Relaxed structures: amorphous SiO2/HfO2 with an oxide layer of 75% Lu and 25% Ta

Each slab has the added oxide between SiO2 below and HfO2 above. Learned potentials melted, quenched and relaxed it. DFT then relaxed only its middle, for up to 12 steps.

A slab (Hf24Lu6O110Si24Ta2), relaxed in r2SCAN:
166
Lattice="10.5 0 0 0 10.5 0 0 0 30" pbc="T T F"
O 8.393 4.509 5.496
O 8.244 7.063 5.486
O 7.973 9.884 5.571
O 0.347 5.81 5.707
O 7.394 2.097 5.838
O 5.726 4.216 5.971
O 3.001 4.612 6
Si 9.213 5.822 6.022
O 9.852 1.128 6.174
Si 8.248 0.815 6.347
Si 7.237 3.66 6.275
Si 8.273 8.459 6.327
O 0.649 3.451 6.418
Si 1.443 4.853 6.51
O 4.195 2.248 6.607
Si 4.308 3.884 6.694
O 9.821 8.393 6.764
Si 0.405 1.994 7.054
O 1.873 1.411 7.305
O 9.158 5.789 7.649
O 1.326 9.439 7.574
Si 3.43 1.327 7.695
O 7.431 8.527 7.743
O 3.8 10.243 7.799
O 7.784 0.582 7.9
O 7.485 3.846 7.888
O 1.698 5.361 8.041
Si 0.031 8.687 8.167
O 4.382 4.26 8.298
O 10.147 2.132 8.45
O 3.086 7.684 8.361
Si 2.68 9.255 8.422
Si 8.338 4.94 8.745
Si 7.905 9.722 8.781
Si 1.965 6.646 8.98
O 0.535 7.417 9.037
O 9.495 9.501 9.111
O 3.798 1.893 9.167
Si 4.47 3.3 9.619
O 9.491 4.298 9.649
O 7.495 5.913 9.715
Si 9.798 2.736 9.906
O 2.393 9.555 10.006
O 5.919 2.989 10.229
O 7.159 9.577 10.183
O 2.437 6.215 10.437
O 8.4 2.289 10.673
O 0.585 2.492 10.76
O 3.585 3.887 10.891
Si 7.83 5.976 11.319
Si 7.1 3 11.355
Si 3 5.28 11.601
Si 2.19 9.463 11.631
Si 7.321 9.031 11.701
O 9.342 6.011 11.794
O 7.12 7.404 11.809
O 7.202 4.546 11.874
O 0.744 8.76 12.004
Lu 1.995 2.435 12.133
O 2.255 0.408 12.267
O 3.309 8.487 12.286
O 6.218 9.969 12.446
O 1.833 4.729 12.548
O 4.096 6.031 12.498
O 8.718 9.371 12.458
O 6.709 2.082 12.642
Si 10.131 8.932 13.158
Si 6.031 0.797 13.317
Si 3.932 7.44 13.349
Lu 10.49 5.479 13.393
O 4.462 1.201 13.628
O 0.552 2.561 13.614
O 5.378 7.883 13.832
O 9.884 7.531 13.999
O 0.072 9.931 14.364
O 8.998 4.422 14.459
O 3.012 7.257 14.692
O 6.452 0.436 14.878
Hf 0.26 1.387 15.031
Lu 6.944 7.527 15.014
O 8.794 1.296 15.378
Ta 4.021 0.954 15.475
O 2.237 1.314 15.745
O 8.139 9.139 15.835
Si 7.758 0.228 15.885
O 0.204 5.877 16.033
O 4.23 9.719 16.032
Lu 10.178 7.967 16.143
Ta 9.329 4.539 16.234
O 0.072 3.051 16.336
O 4.974 2.234 16.407
O 8.131 6.285 16.38
O 5.396 6.849 16.412
Hf 3.46 7.89 16.567
O 1.589 8.772 16.731
O 7.544 3.895 17.093
O 7.343 0.523 17.473
Hf 6.601 5.836 17.675
O 10.24 0.776 17.857
Hf 6.179 2.572 17.992
Lu 0.974 2.712 18.265
O 5.244 4.341 18.345
O 10.104 4.561 18.346
O 2.673 6.887 18.288
O 7.032 7.736 18.445
O 4.453 8.598 18.361
O 10.155 7.677 18.513
Lu 1.24 9.87 18.544
O 5.208 0.847 18.67
O 2.413 1.234 18.79
Hf 6.182 9.556 18.819
Hf 0.931 6.088 19.008
O 2.171 4.315 19.15
Hf 8.989 0.843 19.38
O 7.68 2.466 19.449
O 7.667 5.558 19.389
Hf 8.897 4.09 19.948
Hf 8.471 7.435 19.917
O 7.936 9.639 19.876
Hf 3.962 4.474 19.958
Hf 3.82 0.735 20.088
O 10.269 2.469 20.105
Hf 3.548 7.845 20.071
O 2.561 9.582 20.215
O 10.423 10.176 20.217
O 4.702 2.658 20.397
O 4.807 6.232 20.399
O 9.941 5.871 20.536
O 5.161 9.589 20.64
O 1.829 6.754 20.719
O 7.198 7.081 21.519
O 9.482 8.04 21.712
O 8.933 3.884 21.939
O 3.806 4.395 22.049
Hf 10.231 9.925 22.123
O 3.824 1.016 22.208
O 6.437 1.014 22.158
O 9.144 1.118 22.186
O 6.334 4.46 22.167
O 3.874 7.865 22.173
O 1.052 4.488 22.391
Hf 0.383 6.484 22.374
Hf 5.314 2.742 22.544
Hf 5.42 6.275 22.574
O 1.124 0.829 22.716
Hf 10.482 2.686 22.651
O 1.146 8.433 22.921
Hf 5.221 9.954 22.887
Hf 7.995 7.697 23.246
O 6.019 8.223 23.376
Hf 7.906 4.388 23.57
O 9.299 6.121 23.582
Hf 7.774 1.075 23.722
Hf 2.6 4.491 23.694
O 8.734 9.596 23.685
Hf 2.84 7.838 23.831
Hf 2.699 1.211 23.855
O 3.947 2.812 24.084
O 6.668 2.827 24.052
O 4.025 6.103 24.093
O 6.869 6.062 24.072
O 1.57 6.246 24.135
O 9.143 2.745 24.204
O 1.469 2.821 24.256
O 3.401 9.792 24.279
O 6.158 0.132 24.462

A slab (Hf24Lu6O110Si24Ta2), relaxed in r2SCAN:
166
Lattice="10.5 0 0 0 10.5 0 0 0 29" pbc="T T F"
O 4.413 2.258 5.198
O 3.94 5.146 5.248
O 2.058 3.404 5.387
O 4.41 7.723 5.502
O 5.436 10.142 5.589
O 2.868 0.084 5.659
Si 3.628 3.621 5.732
O 1.858 6.798 5.657
O 9.622 7.086 5.706
Si 4.308 0.776 5.947
O 0.536 1.276 5.895
O 7.02 7.79 5.864
Si 3.434 6.524 5.984
O 0.703 9.109 6.076
O 10.113 3.799 6.227
Si 5.616 8.594 6.153
Si 0.883 2.815 6.316
O 7.891 5.193 6.337
Si 0.564 7.515 6.334
Si 1.424 10.497 6.395
Si 8.194 6.815 6.457
O 8.135 2.381 7.048
Si 8.693 3.921 7.001
O 3.928 3.719 7.321
O 4.317 1.161 7.538
O 3.536 6.479 7.594
O 1.507 2.741 7.832
O 5.439 8.671 7.77
O 0.491 7.145 7.93
O 1.609 0.13 8.017
O 8.406 7.182 8.038
O 6.822 0.281 8.066
Si 7.302 1.797 8.332
Si 4.563 2.6 8.275
O 6.127 2.892 8.373
O 8.848 4.271 8.561
Si 1.221 1.483 8.819
Si 6.03 9.64 8.92
O 5.705 6.428 8.962
Si 9.74 7.282 8.976
O 10.163 1.843 9.09
Si 4.08 6.494 9.089
Si 9.217 3.027 9.621
O 3.33 7.796 9.744
O 7.913 2.039 9.835
O 4.033 2.681 9.758
O 6.983 8.643 9.782
O 9.686 8.632 9.853
O 5.003 10.332 9.97
O 3.725 5.295 10.117
O 10.073 6.177 10.153
Si 6.505 7.129 10.18
O 1.85 1.557 10.294
O 7.637 6.078 10.783
Si 3.077 2.342 10.999
O 9.492 3.828 10.968
Si 9.1 5.416 11.202
Si 2.783 8.065 11.233
O 1.325 8.724 11.259
Si 10.236 9.138 11.323
O 5.518 7.258 11.405
O 9.745 0.131 11.485
Si 4.676 10.4 11.578
Si 3.572 5.138 11.729
O 2.713 3.721 11.789
O 3.883 1.29 11.918
O 3.697 9.163 12.018
O 2.833 6.63 12.143
Lu 8.123 1.124 12.402
O 6.025 10.418 12.446
O 9.726 8.313 12.68
O 7.333 3.144 12.806
O 4.799 4.922 12.774
O 9.002 5.474 12.804
Lu 6.506 6.263 12.992
O 9.533 2.175 13.709
O 5.576 7.802 14.11
Ta 8.783 3.873 14.156
Si 10.21 8.466 14.244
O 7.801 0.012 14.26
Lu 5.824 3.222 14.333
Lu 3.307 7.512 14.336
Hf 5.896 9.86 14.578
O 0.067 10.057 14.598
O 7.193 5.151 14.75
O 1.048 7.618 14.671
O 5.302 1.237 15.021
O 2.672 1.59 15.043
O 3.275 9.508 15.024
O 10.19 4.422 15.275
O 9.162 7.869 15.354
O 7.843 2.742 15.493
Ta 1.792 0.09 15.631
Hf 8.982 1.033 15.6
O 3.413 6.186 15.791
O 4.712 3.753 15.979
O 0.291 1.647 16.224
O 6.526 8.966 16.237
Lu 7.256 6.83 16.357
Hf 4.025 1.941 16.616
Hf 0.209 7.275 16.78
Hf 0.491 3.587 16.957
O 1.036 9.197 17.003
O 2.434 3.369 17.135
Hf 3.752 4.989 17.263
O 9.096 6.028 17.324
O 8.408 0.393 17.414
O 2.582 0.584 17.366
O 1.44 5.769 17.516
O 5.562 6.06 17.529
O 5.321 0.625 17.653
Hf 6.75 9.678 18.114
O 9.826 3.116 18.405
O 4.541 2.987 18.496
O 7.625 7.842 18.451
O 0.006 7.696 18.784
Hf 1.81 9.972 18.9
O 5.316 8.725 19.106
O 2.592 8.248 19.206
Lu 9.061 1.412 19.284
Hf 8.886 6.451 19.316
Hf 5.474 6.832 19.379
Hf 5.048 1.429 19.482
O 3.632 5.726 19.471
Hf 1.696 6.553 19.454
O 0.147 0.151 19.816
O 6.994 0.533 19.788
O 3.442 0.36 19.898
O 7.086 5.653 19.937
O 0.034 5.452 19.991
O 1.797 1.542 21.556
O 5.299 1.54 21.554
O 8.799 1.54 21.554
O 1.798 6.793 21.564
O 5.297 6.791 21.559
O 8.803 6.79 21.562
O 1.8 4.267 21.756
O 5.299 4.266 21.755
O 8.802 4.265 21.754
O 1.8 9.515 21.753
O 5.301 9.514 21.751
O 8.804 9.513 21.754
Hf 0.052 0.13 22.041
Hf 3.55 0.13 22.039
Hf 7.053 0.128 22.038
Hf 0.05 5.381 22.048
Hf 3.55 5.381 22.047
Hf 7.051 5.379 22.045
Hf 1.799 2.793 23.142
Hf 5.299 2.791 23.14
Hf 8.8 2.791 23.14
Hf 1.8 8.046 23.146
Hf 5.301 8.044 23.143
Hf 8.802 8.043 23.145
O 0.047 1.497 23.513
O 3.552 1.498 23.51
O 7.05 1.499 23.508
O 0.048 6.748 23.522
O 3.556 6.75 23.519
O 7.048 6.751 23.513
O 0.05 3.938 23.57
O 3.549 3.939 23.57
O 7.05 3.939 23.568
O 0.053 9.19 23.569
O 3.55 9.192 23.566
O 7.052 9.191 23.565

A slab (Hf24Lu6O110Si24Ta2), relaxed in r2SCAN:
166
Lattice="10.5 0 0 0 10.5 0 0 0 29" pbc="T T F"
O 0.461 9.756 5.065
O 0.655 1.933 5.171
O 9.621 7.134 5.26
O 3.019 0.403 5.498
O 9.746 4.379 5.564
Si 1.363 0.512 5.674
O 8.379 9.39 5.749
Si 9.87 8.713 5.759
Si 10.28 2.947 6.155
Si 9.252 5.818 6.208
O 5.738 10.232 6.178
O 7.651 5.815 6.614
O 3.642 8.702 6.616
Si 4.124 10.233 6.555
O 8.962 2.128 6.693
O 4.944 6.432 6.692
Si 7.14 9.61 6.806
O 2.16 6.698 7.155
O 0.056 8.493 7.212
O 1.25 0.537 7.291
Si 3.674 7.267 7.327
Si 6.43 6.566 7.406
O 0.745 3.134 7.471
O 6.796 8.162 7.469
O 10.139 5.967 7.564
Si 0.728 7.141 7.807
O 7.773 0.113 7.919
O 4.055 0.388 8.049
Si 8.644 1.46 8.145
Si 0.999 1.764 8.328
O 6.143 5.999 8.928
O 3.961 7.389 8.922
O 10.06 1.305 8.962
O 7.838 2.466 9.132
O 2.213 1.835 9.352
O 0.818 7.319 9.42
Si 3.689 1.117 9.46
O 4.698 2.405 9.63
Si 4.875 6.416 9.798
O 4.204 5.012 10.246
Si 7.896 3.032 10.65
Si 5.01 3.636 10.599
O 3.702 0.216 10.776
O 6.575 3.974 10.752
O 9.185 3.896 11.05
Si 0.606 7.361 11.039
O 5.396 7.381 10.953
O 9.737 8.234 11.417
O 7.703 1.844 11.729
O 0.254 5.894 11.656
O 1.896 7.978 11.739
O 1.162 3.417 11.935
O 4.528 3.253 12.124
Si 10.39 4.357 12.063
O 7.75 9.816 12.247
Lu 3.163 9.49 12.405
Si 5.849 7.143 12.46
O 7.502 7.17 12.505
Si 8.587 8.467 12.51
O 1.491 0.408 12.732
Si 7.921 0.793 12.912
Lu 2.579 2.314 12.921
O 5.23 5.732 12.96
O 4.995 8.264 13.239
O 9.414 0.931 13.536
Si 4.795 4.25 13.457
O 9.834 4.428 13.632
O 4.099 0.612 13.795
Si 0.479 0.718 13.959
O 3.264 4.182 14
O 6.802 1.017 14.074
O 9.065 8.399 14.056
O 5.939 3.691 14.366
Lu 8.71 6.179 14.45
O 1.033 2.133 14.583
O 2.903 7.836 14.729
Si 5.376 0.517 14.765
Lu 2.214 5.807 14.952
O 0.313 6.74 15.04
O 6.615 7.042 15.079
O 0.694 10.094 15.073
Ta 4.69 7.64 15.219
O 5.705 9.492 15.287
Lu 10.18 3.397 15.721
Hf 10.355 8.515 15.842
O 8.416 4.703 15.948
O 4.315 5.865 15.955
Lu 6.776 3.061 16.122
O 5.242 1.33 16.178
O 8.607 1.94 16.347
O 8.798 7.25 16.54
Hf 7.141 8.447 16.477
O 8.676 9.836 16.462
O 1.524 4.82 16.677
O 4.969 8.011 17.082
O 0.527 9.048 17.708
Ta 8.379 0.68 17.838
O 9.879 3.903 17.804
O 6.592 4.58 17.755
Hf 8.592 5.544 17.872
O 6.669 9.926 17.931
Hf 5.027 6.04 17.981
O 3.241 9.746 18.018
O 3.123 1.764 18.109
O 6.747 1.898 18.116
Si 1.501 5.581 18.14
O 6.919 7.098 18.13
O 10.229 1.263 18.208
O 2.893 6.519 18.177
Hf 4.87 0.536 18.286
O 0.058 6.393 18.285
Hf 1.552 0.313 18.453
O 8.703 9.626 19.249
O 1.589 4.382 19.272
O 4.684 4.375 19.264
Hf 10.102 2.986 19.524
Hf 6.665 3.337 19.548
Hf 10.344 8.197 19.52
Hf 3.235 8.308 19.533
Hf 3.171 3.1 19.594
Hf 6.872 8.552 19.61
O 8.367 4.424 19.677
O 5.031 9.613 19.773
O 8.42 1.862 19.938
O 4.965 7.077 19.881
O 1.415 1.884 20.023
O 4.96 1.868 19.979
O 8.554 7.206 20.037
O 1.505 9.644 19.98
O 1.541 7.164 20.125
O 3.229 3.027 21.666
O 6.731 3.028 21.667
O 10.232 3.025 21.669
O 3.233 8.277 21.664
O 6.735 8.278 21.663
O 10.235 8.278 21.663
O 3.231 0.5 21.859
O 6.734 0.502 21.861
O 10.232 0.498 21.863
O 6.73 5.75 21.861
O 10.229 5.75 21.863
O 3.233 5.75 21.862
Hf 4.983 1.614 22.148
Hf 1.481 6.864 22.147
Hf 4.982 6.865 22.148
Hf 8.479 6.864 22.149
Hf 1.481 1.614 22.151
Hf 8.483 1.615 22.152
Hf 3.231 9.528 23.249
Hf 6.733 9.528 23.249
Hf 10.232 9.525 23.25
Hf 3.231 4.277 23.251
Hf 6.729 4.277 23.251
Hf 10.23 4.278 23.253
O 1.482 2.982 23.623
O 4.981 2.981 23.621
O 8.483 2.983 23.624
O 1.481 8.232 23.618
O 4.984 8.233 23.619
O 8.482 8.233 23.62
O 1.482 0.173 23.676
O 4.981 0.174 23.673
O 8.481 0.174 23.678
O 1.481 5.423 23.674
O 4.981 5.424 23.676
O 8.478 5.423 23.677

A slab (Hf24Lu6O110Si24Ta2), relaxed in r2SCAN:
166
Lattice="10.5 0 0 0 10.5 0 0 0 29" pbc="T T F"
O 3.448 8.718 5.217
O 6.03 9.548 5.347
O 0.634 7.739 5.372
O 8.596 8.468 5.705
O 4.009 0.845 5.813
Si 2.166 7.961 5.943
Si 4.506 9.771 5.928
O 7.993 0.663 5.978
O 9.42 3.087 6.097
Si 7.485 9.611 6.12
O 9.349 5.873 6.188
O 2.666 6.396 6.169
O 3.148 3.468 6.28
Si 9.773 7.464 6.261
O 10.472 0.589 6.363
Si 9.185 1.55 6.656
Si 3.411 1.947 6.876
Si 9.834 4.478 6.902
Si 2.521 4.906 6.877
O 0.948 4.583 7.051
O 1.863 9.152 7.057
Si 1.078 0.036 7.418
O 2.069 1.305 7.534
O 4.611 9.432 7.526
O 7.209 9.273 7.682
O 10.144 7.732 7.838
O 4.399 2.02 8.173
O 3.348 5.159 8.234
O 8.902 1.745 8.257
O 9.188 4.302 8.391
Si 5.838 8.989 8.48
O 0.243 10.16 8.758
O 5.655 7.423 8.869
Si 10.417 8.63 9.212
Si 9.172 2.958 9.308
Si 4.079 2.114 9.803
Si 3.619 4.961 9.781
O 1.257 8.066 9.949
O 5.874 9.777 9.877
O 5.195 5.153 9.988
O 3.221 3.451 10.141
O 0 3.124 10.238
Si 5.954 6.536 10.202
O 7.976 2.731 10.322
O 9.232 8.703 10.343
O 5.509 2.185 10.499
O 3.275 0.974 10.663
O 0.415 5.777 10.699
O 2.954 6.108 10.683
O 7.447 6.185 10.664
Si 1.563 6.868 10.985
Si 6.754 2.745 11.319
Si 5.812 9.096 11.332
Si 0.145 4.305 11.376
O 5.362 7.554 11.357
Si 8.79 8.612 11.923
O 6.574 4.208 11.97
O 9.185 4.515 12.058
O 7.237 9.26 12.11
Si 3.451 0.515 12.225
Si 8.002 5.637 12.154
O 4.83 10.042 12.175
O 1.305 4.033 12.422
O 8.821 7.103 12.454
O 1.735 7.427 12.521
O 2.167 10.091 12.601
O 6.899 1.853 12.698
O 9.626 9.557 12.935
O 4 1.506 13.386
Si 2.222 8.7 13.484
O 7.476 5.478 13.725
Lu 6.057 0.329 13.855
Lu 6.377 3.59 14.036
O 3.72 8.597 14.01
Lu 2.054 4.898 14.134
O 4.351 4.082 14.596
O 1.166 8.699 14.782
O 0.341 5.893 14.916
Hf 9.649 9.841 14.872
O 7.926 0.306 15.049
O 3.289 6.317 15.226
O 1.805 3.094 15.337
O 9.602 3.345 15.251
Lu 8.802 5.286 15.345
O 5.782 1.804 15.416
O 0.351 0.905 15.56
O 8.98 8.058 15.57
O 3.211 0.329 15.672
Hf 3.752 2.241 15.682
O 5.957 7.006 15.723
Si 0.324 2.538 15.862
Ta 4.802 5.533 16.024
Lu 4.192 8.49 16.032
O 6.827 4.442 16.066
Hf 0.37 7.32 16.266
O 5.947 9.604 16.547
Hf 7.003 0.79 16.916
Hf 1.814 0.194 17.146
O 4.588 3.945 17.231
Lu 7.372 7.989 17.165
O 0.246 9.21 17.203
O 9.237 6.235 17.363
O 0.385 2.49 17.508
O 1.44 6.257 17.543
O 4.197 6.63 17.51
O 2.96 1.909 17.61
O 8.195 2.395 17.62
O 3.147 9.263 17.721
O 8.34 10.044 17.708
Hf 6.721 3.825 18.051
O 5.799 1.95 18.239
O 6.714 6.002 18.396
Hf 9.617 2.694 19.031
Hf 9.764 9.472 19.031
Hf 4.069 2.583 19.134
O 1.417 10.351 19.136
O 8.246 8.055 19.21
Ta 1.659 5.911 19.339
Hf 4.787 6.169 19.304
O 8.216 4.152 19.411
O 2.977 4.586 19.379
Hf 8.781 6.142 19.378
O 0.146 4.576 19.722
O 2.85 7.345 19.726
Hf 3.138 9.431 19.713
O 9.689 0.859 19.79
O 5.422 4.146 19.772
O 0.102 7.446 19.764
O 4.138 0.711 19.89
O 5.267 7.954 19.879
O 1.6 6 21.446
O 6.849 6.004 21.449
O 1.6 9.503 21.45
O 1.598 2.512 21.451
O 6.848 2.502 21.452
O 6.85 9.498 21.451
O 4.322 2.501 21.645
O 9.57 2.506 21.642
O 4.324 6.001 21.642
O 9.573 6.004 21.639
O 4.324 9.5 21.642
O 9.575 9.507 21.644
Hf 0.188 0.757 21.934
Hf 5.439 0.751 21.935
Hf 0.191 4.255 21.932
Hf 5.439 4.253 21.934
Hf 0.191 7.753 21.93
Hf 5.442 7.751 21.935
Hf 2.854 2.503 23.033
Hf 8.104 2.503 23.035
Hf 2.855 6.001 23.03
Hf 8.107 6.002 23.032
Hf 2.855 9.5 23.032
Hf 8.105 9.501 23.033
O 1.562 0.758 23.404
O 6.811 0.752 23.405
O 1.563 4.259 23.407
O 6.814 4.255 23.405
O 1.563 7.752 23.401
O 6.814 7.753 23.408
O 4.002 0.749 23.457
O 9.252 0.754 23.46
O 4.004 4.252 23.458
O 9.255 4.253 23.458
O 4.004 7.751 23.458
O 9.255 7.752 23.454

A slab (Hf24Lu6O110Si24Ta2), relaxed in r2SCAN:
166
Lattice="10.5 0 0 0 10.5 0 0 0 29" pbc="T T F"
O 6.463 9.793 5.245
O 0.962 0.732 5.298
O 8.982 10.395 5.306
O 3.79 0.089 5.526
O 9.45 2.54 5.546
O 8.366 7.775 5.483
O 7.145 3.904 5.626
Si 7.912 9.303 5.824
Si 9.97 1.032 5.906
O 9.337 5.275 5.856
O 4.889 5.607 5.929
O 4.597 8.189 5.973
Si 5.062 9.721 6.083
Si 2.286 0.317 6.162
O 4.737 3.018 6.169
Si 8.681 3.822 6.194
Si 5.747 4.28 6.36
Si 9.066 6.73 6.537
Si 4.341 6.861 6.834
O 0.046 7.358 6.868
O 1.889 9.407 6.874
O 2.49 1.681 7.036
O 2.732 6.909 7.179
Si 3.699 2.698 7.358
Si 1.471 7.931 7.431
O 9.979 0.842 7.522
O 7.829 9.237 7.457
O 5.452 10.163 7.622
O 8.748 3.639 7.813
O 8.011 6.479 7.797
O 3.157 4.156 7.899
O 6.177 4.528 7.911
O 5.326 6.929 8.143
O 0.675 4.201 8.537
Si 6.609 5.971 8.518
Si 6.807 9.943 8.512
O 4.516 2.015 8.577
O 7.813 0.644 9.017
Si 9.424 0.842 9.032
O 1.381 8.278 9.049
Si 9.747 3.685 9.054
Si 2.18 4.263 9.201
O 2.493 0.293 9.646
Si 3.549 1.551 9.843
O 9.788 2.237 9.752
O 10.309 10.242 9.799
O 9.211 4.765 10.04
O 6.099 9.562 9.986
Si 1.322 9.682 9.99
O 6.904 6.012 10.099
O 2.644 2.922 10.207
O 2.352 5.503 10.151
O 9.305 7.232 10.739
Si 8.396 5.93 10.795
O 4.649 1.182 10.952
Lu 0.866 6.881 11.08
Si 5.625 10.418 11.327
O 1.394 9.037 11.448
O 6.994 0.526 11.981
O 0.734 4.949 12.135
O 8.295 5.192 12.276
O 4.648 9.641 12.404
Hf 2.56 4.257 12.521
O 3.851 5.618 12.583
O 9.563 1.192 13.101
Si 8.088 0.431 13.17
O 0.348 7.29 13.161
O 6.84 7.057 13.276
O 1.369 2.521 13.404
O 8.546 9.399 13.373
Lu 0.339 9.309 13.505
Si 7.489 5.611 13.596
O 2.22 0.016 13.766
Si 3.691 9.794 13.79
O 3.946 3.141 13.894
Lu 4.808 6.939 13.886
O 6.401 4.45 13.95
Hf 0.045 5.5 13.994
Si 10.394 2.29 14.076
O 1.977 4.979 14.306
O 3.399 8.333 14.339
O 9.642 3.659 14.36
O 7.344 1.145 14.464
O 6.129 9.141 14.619
Si 5.098 3.906 14.734
O 8.582 6.081 14.719
O 4.392 0.37 14.886
Hf 7.929 8.101 14.997
Lu 2.583 1.754 15.071
O 4.474 5.284 15.41
O 9.975 8.738 15.392
O 0.244 1.534 15.56
Ta 6.276 0.173 15.655
O 5.528 2.852 15.922
O 6.341 6.989 15.932
O 0.433 6.063 15.991
Lu 2.422 5.324 16.272
O 7.727 9.648 16.407
O 1.617 3.316 16.565
O 3.342 7.137 17.28
Lu 9.795 9.538 17.282
O 3.381 1.291 17.364
Ta 0.153 2.385 17.404
Hf 5.264 6.359 17.376
O 8.935 1.248 17.459
O 8.656 7.507 17.488
O 6.087 0.704 17.606
O 9.536 4.071 17.745
Hf 10.175 6.225 17.743
Hf 4.955 2.469 17.799
O 4.022 4.346 17.763
O 0.819 0.515 17.949
O 0.65 8.012 18.348
O 6.741 5.494 18.476
O 1.45 5.583 18.504
O 5.773 7.931 18.549
Hf 7.696 0.942 18.982
O 1.183 2.691 19.049
O 6.556 2.739 19.019
Hf 2.501 7.599 19.001
Hf 2.434 0.806 19.056
Hf 7.558 7.617 19.137
Hf 8.024 4.159 19.193
Hf 2.652 4.206 19.258
O 8.464 9.52 19.39
O 3.188 9.473 19.506
O 3.747 2.408 19.659
O 8.968 2.385 19.727
O 8.994 5.986 19.666
O 3.64 5.987 19.755
O 2.43 0.715 21.304
O 7.683 0.721 21.29
O 2.431 4.205 21.311
O 7.683 4.217 21.29
O 2.433 7.703 21.303
O 7.685 7.715 21.287
O 4.954 0.717 21.487
O 10.208 0.717 21.499
O 4.956 4.215 21.493
O 10.209 4.215 21.502
O 4.957 7.713 21.484
O 10.211 7.718 21.494
Hf 3.836 2.465 21.789
Hf 9.092 2.467 21.782
Hf 3.838 5.963 21.788
Hf 9.094 5.967 21.778
Hf 3.84 9.463 21.781
Hf 9.095 9.467 21.779
Hf 1.176 0.713 22.89
Hf 6.424 0.718 22.872
Hf 1.174 4.212 22.895
Hf 6.427 4.218 22.875
Hf 1.175 7.712 22.888
Hf 6.427 7.717 22.87
O 7.714 2.471 23.247
O 7.715 5.971 23.242
O 7.714 9.468 23.24
O 0.023 2.464 23.319
O 2.467 2.458 23.268
O 5.275 2.467 23.309
O 0.023 5.967 23.315
O 2.466 5.962 23.263
O 5.276 5.97 23.309
O 0.024 9.465 23.316
O 2.467 9.459 23.252
O 5.276 9.467 23.302
